Relaxed structures from a DFT study of CF3COOH adsorbed on bare W(110)

They can include metastable forms and reference structures, such as a clean host or a free molecule. Learned potentials proposed many of the starting structures, and made any amorphous part.

A slab (C2F3HO2W64), relaxed in r2SCAN+rVV10 with the first 32 atoms held:
72
Lattice="10.9511 0 0 -3.6504 10.3248 0 0 0 28" pbc="T T F"
W 0.913 1.291 5
W 3.65 1.291 5
W 6.388 1.291 5
W 9.126 1.291 5
W 0 3.872 5
W 2.738 3.872 5
W 5.476 3.872 5
W 8.213 3.872 5
W -0.913 6.453 5
W 1.825 6.453 5
W 4.563 6.453 5
W 7.301 6.453 5
W -1.825 9.034 5
W 0.913 9.034 5
W 3.65 9.034 5
W 6.388 9.034 5
W 0 0 7.235
W 2.738 0 7.235
W 5.476 0 7.235
W 8.213 0 7.235
W -0.913 2.581 7.235
W 1.825 2.581 7.235
W 4.563 2.581 7.235
W 7.301 2.581 7.235
W -1.825 5.162 7.235
W 0.913 5.162 7.235
W 3.65 5.162 7.235
W 6.388 5.162 7.235
W -2.738 7.744 7.235
W 0 7.744 7.235
W 2.738 7.744 7.235
W 5.476 7.744 7.235
W 6.407 9.063 9.433
W 0.915 1.294 9.478
W 3.653 1.281 9.477
W 6.387 1.288 9.476
W 9.122 1.296 9.477
W 2.731 3.849 9.456
W -0.007 3.87 9.476
W 5.47 3.874 9.495
W 8.195 3.882 9.483
W 1.838 6.448 9.49
W 4.569 6.446 9.505
W -0.911 6.454 9.467
W 7.293 6.455 9.488
W -1.817 9.034 9.474
W 0.927 9.026 9.478
W 3.66 9.026 9.492
W 0.005 0.007 11.619
W 8.215 0.006 11.638
W 1.826 2.571 11.633
W 4.546 2.569 11.636
W 7.28 2.585 11.643
W 10.034 2.576 11.642
W 0.876 5.138 11.62
W 9.109 5.179 11.636
W 0.025 7.72 11.635
W -2.721 7.756 11.624
W -0.902 10.32 11.641
W 1.842 10.302 11.64
W 3.607 5.095 11.667
W 2.715 7.723 11.708
W 5.544 7.806 11.657
W 6.423 5.131 11.756
O 3.67 6.51 13.253
C 4.998 6.909 13.594
O 5.795 5.713 13.814
H 5.327 5.086 14.393
C 4.944 7.622 14.94
F 4.087 8.646 14.927
F 6.15 8.078 15.289
F 4.538 6.767 15.913

A slab (C2F3HO2W64), relaxed in r2SCAN+rVV10 with the first 32 atoms held:
72
Lattice="10.9511 0 0 -3.6504 10.3248 0 0 0 28" pbc="T T F"
W 0.913 1.291 5
W 3.65 1.291 5
W 6.388 1.291 5
W 9.126 1.291 5
W 0 3.872 5
W 2.738 3.872 5
W 5.476 3.872 5
W 8.213 3.872 5
W -0.913 6.453 5
W 1.825 6.453 5
W 4.563 6.453 5
W 7.301 6.453 5
W -1.825 9.034 5
W 0.913 9.034 5
W 3.65 9.034 5
W 6.388 9.034 5
W 0 0 7.235
W 2.738 0 7.235
W 5.476 0 7.235
W 8.213 0 7.235
W -0.913 2.581 7.235
W 1.825 2.581 7.235
W 4.563 2.581 7.235
W 7.301 2.581 7.235
W -1.825 5.162 7.235
W 0.913 5.162 7.235
W 3.65 5.162 7.235
W 6.388 5.162 7.235
W -2.738 7.744 7.235
W 0 7.744 7.235
W 2.738 7.744 7.235
W 5.476 7.744 7.235
W -0.02 3.843 9.433
W 0.915 1.282 9.472
W 3.65 1.288 9.468
W 6.388 1.297 9.477
W 9.123 1.286 9.479
W 2.733 3.877 9.486
W 5.459 3.886 9.484
W 8.207 3.874 9.478
W -0.902 6.447 9.491
W 1.835 6.451 9.505
W 4.559 6.46 9.493
W 7.304 6.455 9.475
W -1.813 9.023 9.477
W 0.923 9.024 9.492
W 3.668 9.048 9.457
W 6.397 9.034 9.478
W 5.486 0.045 11.622
W 8.224 0.003 11.633
W 1.819 2.561 11.626
W 4.538 2.594 11.642
W 7.303 2.586 11.642
W 10.034 2.573 11.618
W 6.377 5.178 11.642
W 9.12 5.16 11.638
W -2.709 7.736 11.638
W 5.482 7.763 11.632
W -3.639 10.319 11.64
W -0.881 10.311 11.636
W 0.873 5.075 11.656
W 0.013 7.772 11.704
W 2.787 7.803 11.674
W 3.689 5.141 11.751
O 1.474 7.268 13.258
C 1.517 5.897 13.59
O 2.95 5.597 13.839
H 2.994 4.758 14.327
C 0.825 5.696 14.936
F -0.486 5.934 14.866
F 1.005 4.418 15.338
F 1.333 6.488 15.891

A slab (C2F3HO2W64), relaxed in r2SCAN+rVV10 with the first 32 atoms held:
72
Lattice="10.9511 0 0 -3.6504 10.3248 0 0 0 28" pbc="T T F"
W 0.913 1.291 5
W 3.65 1.291 5
W 6.388 1.291 5
W 9.126 1.291 5
W 0 3.872 5
W 2.738 3.872 5
W 5.476 3.872 5
W 8.213 3.872 5
W -0.913 6.453 5
W 1.825 6.453 5
W 4.563 6.453 5
W 7.301 6.453 5
W -1.825 9.034 5
W 0.913 9.034 5
W 3.65 9.034 5
W 6.388 9.034 5
W 0 0 7.235
W 2.738 0 7.235
W 5.476 0 7.235
W 8.213 0 7.235
W -0.913 2.581 7.235
W 1.825 2.581 7.235
W 4.563 2.581 7.235
W 7.301 2.581 7.235
W -1.825 5.162 7.235
W 0.913 5.162 7.235
W 3.65 5.162 7.235
W 6.388 5.162 7.235
W -2.738 7.744 7.235
W 0 7.744 7.235
W 2.738 7.744 7.235
W 5.476 7.744 7.235
W 0.915 1.292 9.482
W 3.654 1.288 9.48
W 6.388 1.287 9.471
W 9.127 1.294 9.471
W 0.001 3.872 9.478
W 2.737 3.856 9.463
W 5.473 3.874 9.489
W 8.205 3.877 9.476
W 1.833 6.449 9.488
W 4.565 6.444 9.501
W -0.91 6.455 9.468
W 7.293 6.455 9.489
W -1.822 9.032 9.478
W 0.917 9.033 9.472
W 3.66 9.021 9.49
W 6.402 9.047 9.451
W 0.004 -0.001 11.627
W 8.218 0.015 11.62
W -0.909 2.573 11.638
W 1.831 2.578 11.638
W 4.551 2.581 11.631
W 7.297 2.562 11.638
W 0.891 5.149 11.619
W -1.82 5.171 11.635
W -2.733 7.748 11.633
W 0.014 7.732 11.638
W -0.905 10.321 11.643
W 1.84 10.309 11.644
W 3.65 5.131 11.687
W 6.453 5.114 11.691
W 2.682 7.759 11.678
W 5.528 7.782 11.731
O 3.763 6.652 13.137
C 4.912 7.377 13.796
F 6.032 5.248 14.008
H 4.187 9.107 14.152
C 5.621 6.39 14.711
O 4.418 8.314 14.662
F 6.72 6.919 15.227
F 4.862 5.921 15.693

A slab (C2F3HO2W64), relaxed in rev-vdW-DF2 with the first 32 atoms held:
72
Lattice="10.9873 0 0 -3.6624 10.3589 0 0 0 28.0924" pbc="T T F"
W 0.916 1.295 5.016
W 3.662 1.295 5.016
W 6.409 1.295 5.016
W 9.156 1.295 5.016
W 0 3.885 5.016
W 2.747 3.885 5.016
W 5.494 3.885 5.016
W 8.24 3.885 5.016
W -0.916 6.474 5.016
W 1.831 6.474 5.016
W 4.578 6.474 5.016
W 7.325 6.474 5.016
W -1.831 9.064 5.016
W 0.916 9.064 5.016
W 3.662 9.064 5.016
W 6.409 9.064 5.016
W 0 0 7.259
W 2.747 0 7.259
W 5.494 0 7.259
W 8.24 0 7.259
W -0.916 2.59 7.259
W 1.831 2.59 7.259
W 4.578 2.59 7.259
W 7.325 2.59 7.259
W -1.831 5.179 7.259
W 0.916 5.179 7.259
W 3.662 5.179 7.259
W 6.409 5.179 7.259
W -2.747 7.77 7.259
W 0 7.77 7.259
W 2.747 7.77 7.259
W 5.494 7.77 7.259
W 0.918 1.298 9.507
W 3.666 1.286 9.504
W 6.408 1.292 9.504
W 9.152 1.3 9.504
W -0.007 3.883 9.503
W 2.739 3.86 9.482
W 5.488 3.886 9.522
W 8.221 3.896 9.511
W -0.914 6.476 9.496
W 1.844 6.469 9.518
W 4.583 6.467 9.531
W 7.316 6.477 9.516
W -1.823 9.063 9.501
W 0.931 9.055 9.506
W 3.673 9.056 9.519
W 6.43 9.094 9.458
W 0.006 0.01 11.652
W 8.245 0.009 11.669
W 1.832 2.578 11.667
W 4.561 2.576 11.671
W 7.304 2.594 11.677
W 10.066 2.586 11.674
W 3.624 5.111 11.691
W 0.877 5.152 11.653
W 9.138 5.196 11.67
W 0.024 7.745 11.669
W 2.72 7.749 11.739
W -2.731 7.783 11.659
W 5.561 7.829 11.686
W 1.85 10.336 11.672
W -0.904 10.353 11.672
W 6.445 5.146 11.782
O 3.661 6.53 13.297
C 4.994 6.938 13.633
O 5.806 5.742 13.85
H 5.342 5.101 14.437
C 4.946 7.66 14.984
F 4.077 8.69 14.973
F 6.162 8.128 15.326
F 4.547 6.803 15.975

A slab (C2F3HO2W64), relaxed in vdW-DF2 with the first 32 atoms held:
72
Lattice="11.2424 0 0 -3.7475 10.5994 0 0 0 28.7448" pbc="T T F"
W 0.937 1.325 5.133
W 3.747 1.325 5.133
W 6.558 1.325 5.133
W 9.369 1.325 5.133
W 0 3.975 5.133
W 2.811 3.975 5.133
W 5.622 3.975 5.133
W 8.431 3.975 5.133
W -0.937 6.625 5.133
W 1.873 6.625 5.133
W 4.684 6.625 5.133
W 7.495 6.625 5.133
W -1.874 9.274 5.133
W 0.937 9.274 5.133
W 3.747 9.274 5.133
W 6.558 9.274 5.133
W 0 0 7.428
W 2.811 0 7.428
W 5.622 0 7.428
W 8.431 0 7.428
W -0.937 2.65 7.428
W 1.873 2.65 7.428
W 4.684 2.65 7.428
W 7.495 2.65 7.428
W -1.874 5.299 7.428
W 0.937 5.299 7.428
W 3.747 5.299 7.428
W 6.558 5.299 7.428
W -2.811 7.95 7.428
W 0 7.95 7.428
W 2.811 7.95 7.428
W 5.622 7.95 7.428
W 0.939 1.328 9.73
W 3.751 1.315 9.729
W 6.557 1.321 9.727
W 9.364 1.33 9.728
W -0.007 3.973 9.727
W 2.804 3.95 9.706
W 5.615 3.978 9.748
W 8.411 3.987 9.735
W -0.935 6.626 9.719
W 1.887 6.62 9.744
W 7.483 6.627 9.743
W -1.865 9.273 9.724
W 0.954 9.266 9.729
W 3.76 9.264 9.746
W 6.58 9.305 9.679
W 4.692 6.62 9.767
W 0.009 0.014 11.927
W 8.442 0.009 11.941
W 1.871 2.633 11.942
W 4.66 2.636 11.945
W 10.3 2.644 11.95
W 0.894 5.266 11.926
W 9.35 5.319 11.945
W 0.026 7.923 11.944
W -2.797 7.97 11.93
W -0.924 10.592 11.949
W 1.896 10.574 11.947
W 7.471 2.654 11.952
W 3.697 5.21 11.972
W 2.764 7.939 12.013
W 5.702 8.027 11.979
W 6.609 5.252 12.059
O 3.748 6.684 13.601
C 5.087 7.117 13.961
O 5.932 5.906 14.181
H 5.492 5.277 14.793
C 5.016 7.824 15.323
F 4.134 8.867 15.314
F 6.24 8.307 15.694
F 4.605 6.954 16.326
